Relaxed surfaces of KBiF4 (P4/mmm)

Miller indices refer to the conventional cell with roughly a = 4.0 Å, c = 6.1 Å. A slab's termination, or an adsorbate's site, needn't be the most stable one. Unless it was free, the lattice is the bulk crystal's, which may come from another functional.

A (101) slab (5 Bi, 20 F and 5 K atoms), relaxed in r2SCAN:
30
Lattice="3.9826 0 0 0 7.3608 0 0 0 30.884" pbc="T T F"
F 0 0.618 7.894
F 1.991 3.631 7.953
K 0 5.275 8.593
Bi 1.991 1.635 8.814
F 0 2.649 9.551
F 1.991 6.668 9.745
F 1.991 1.603 11.073
F 0 5.603 11.363
K 0 3.052 12.119
Bi 1.991 6.69 12.06
F 0 0.469 12.767
F 1.991 4.553 13.038
F 1.991 6.744 14.489
F 0 3.48 14.721
K 0 0.896 15.442
Bi 1.991 4.577 15.442
F 0 5.673 16.163
F 1.991 2.41 16.395
F 1.991 4.6 17.846
F 0 1.323 18.117
Bi 1.991 2.464 18.824
K 0 6.101 18.765
F 0 3.551 19.521
F 1.991 0.19 19.811
F 1.991 2.485 21.139
F 0 6.505 21.333
Bi 1.991 0.158 22.07
K 0 3.879 22.291
F 1.991 5.523 22.931
F 0 1.175 22.99

A (100) slab (8 Bi, 32 F and 8 K atoms), relaxed in r2SCAN:
48
Lattice="3.9826 0 0 0 12.3807 0 0 0 31.4904" pbc="T T F"
K 0 6.19 7.761
F 1.991 4.469 7.967
F 1.991 7.912 7.967
F 0 1.944 9.524
F 0 10.437 9.524
Bi 1.991 3.266 9.783
Bi 1.991 9.115 9.783
F 0 4.53 9.871
F 0 7.851 9.871
K 0 0 11.464
F 1.991 4.434 11.711
F 1.991 7.947 11.711
F 1.991 1.779 11.791
F 1.991 10.602 11.791
K 0 6.19 11.887
F 0 1.715 13.713
F 0 10.666 13.713
Bi 1.991 2.997 13.75
F 0 4.345 13.774
F 0 8.036 13.774
Bi 1.991 9.383 13.75
F 1.991 1.773 15.691
K 0 6.19 15.74
F 1.991 10.607 15.691
K 0 0 15.751
F 1.991 4.417 15.799
F 1.991 7.964 15.799
F 0 1.845 17.717
Bi 1.991 3.193 17.74
Bi 1.991 9.187 17.74
F 0 10.535 17.717
F 0 4.475 17.777
F 0 7.905 17.777
K 0 0 19.603
F 1.991 4.412 19.699
F 1.991 7.969 19.699
F 1.991 1.757 19.779
F 1.991 10.624 19.779
K 0 6.19 20.026
F 0 1.66 21.619
F 0 10.72 21.619
Bi 1.991 2.925 21.708
Bi 1.991 9.456 21.708
F 0 4.246 21.967
F 0 8.134 21.967
F 1.991 1.722 23.523
F 1.991 10.659 23.523
K 0 0 23.73

A (110) slab (5 Bi, 20 F and 5 K atoms), relaxed in r2SCAN:
30
Lattice="5.6322 0 0 0 6.1903 0 0 0 29.6406" pbc="T T F"
F 3.512 2.827 8.155
F 0.045 0.952 8.391
K 2.726 0.274 8.964
Bi 5.383 2.923 9.144
F 4.238 1.829 10.541
F 4.276 4.442 10.495
F 1.333 2.022 10.591
F 1.588 4.729 10.613
K 5.61 0.14 11.946
Bi 2.685 3.405 11.975
F 1.399 4.627 13.332
F 4.136 4.615 13.349
F 1.334 2 13.419
F 4.247 1.937 13.45
K 2.759 0.209 14.808
Bi 5.51 3.193 14.808
F 4.247 1.941 16.166
F 1.335 2.003 16.202
F 1.397 4.63 16.28
F 4.137 4.617 16.263
Bi 2.681 3.408 17.638
K 5.605 0.142 17.673
F 1.329 2.03 19.026
F 1.586 4.737 18.998
F 4.232 1.838 19.072
F 4.273 4.449 19.127
Bi 5.377 2.928 20.471
K 2.72 0.278 20.649
F 0.03 0.952 21.216
F 3.506 2.832 21.461

A (102) slab (10 Bi, 40 F and 10 K atoms), relaxed in r2SCAN:
60
Lattice="7.9652 0 0 0 10.0878 0 0 0 27.7794" pbc="T T F"
K 0 0.442 7.822
F 0 2.991 7.872
F 3.983 3.261 7.877
F 1.99 5.747 8.952
F 5.975 5.747 8.952
Bi 2.025 3.577 9.147
Bi 5.94 3.577 9.147
F 1.989 1.119 9.212
F 5.976 1.119 9.212
F 0 4.255 10.186
F 3.983 4.288 10.236
K 0 6.9 10.222
K 3.983 6.958 10.159
F 0 9.563 10.257
F 3.983 9.565 10.412
F 2.014 2.77 11.276
F 5.951 2.77 11.276
Bi 2.013 0.288 11.366
Bi 5.952 0.288 11.366
F 1.975 8.031 11.598
F 5.99 8.031 11.598
F 0 1.111 12.376
F 3.983 1.137 12.413
K 0 3.778 12.745
K 3.983 3.798 12.785
F 0 6.47 12.846
F 3.983 6.484 12.835
F 2.002 9.63 13.675
F 5.964 9.63 13.675
Bi 1.991 7.27 13.89
Bi 5.974 7.27 13.89
F 1.981 4.91 14.105
F 5.984 4.91 14.105
F 0 8.057 14.945
F 3.983 8.07 14.933
K 0 0.655 14.994
K 3.983 0.675 15.034
F 0 3.316 15.366
F 3.983 3.342 15.403
F 2.007 6.51 16.181
F 5.958 6.51 16.181
Bi 1.97 4.165 16.413
Bi 5.996 4.165 16.413
F 1.969 1.682 16.503
F 5.997 1.682 16.503
F 0 4.975 17.368
F 0 0.164 17.543
F 3.983 4.977 17.522
F 3.983 0.197 17.593
K 0 7.582 17.62
K 3.983 7.64 17.557
Bi 1.958 0.875 18.632
Bi 6.007 0.875 18.632
F 1.993 3.334 18.567
F 5.972 3.334 18.567
F 1.993 8.794 18.828
F 5.973 8.794 18.828
F 0 1.192 19.903
F 3.983 1.461 19.908
K 3.983 4.011 19.958
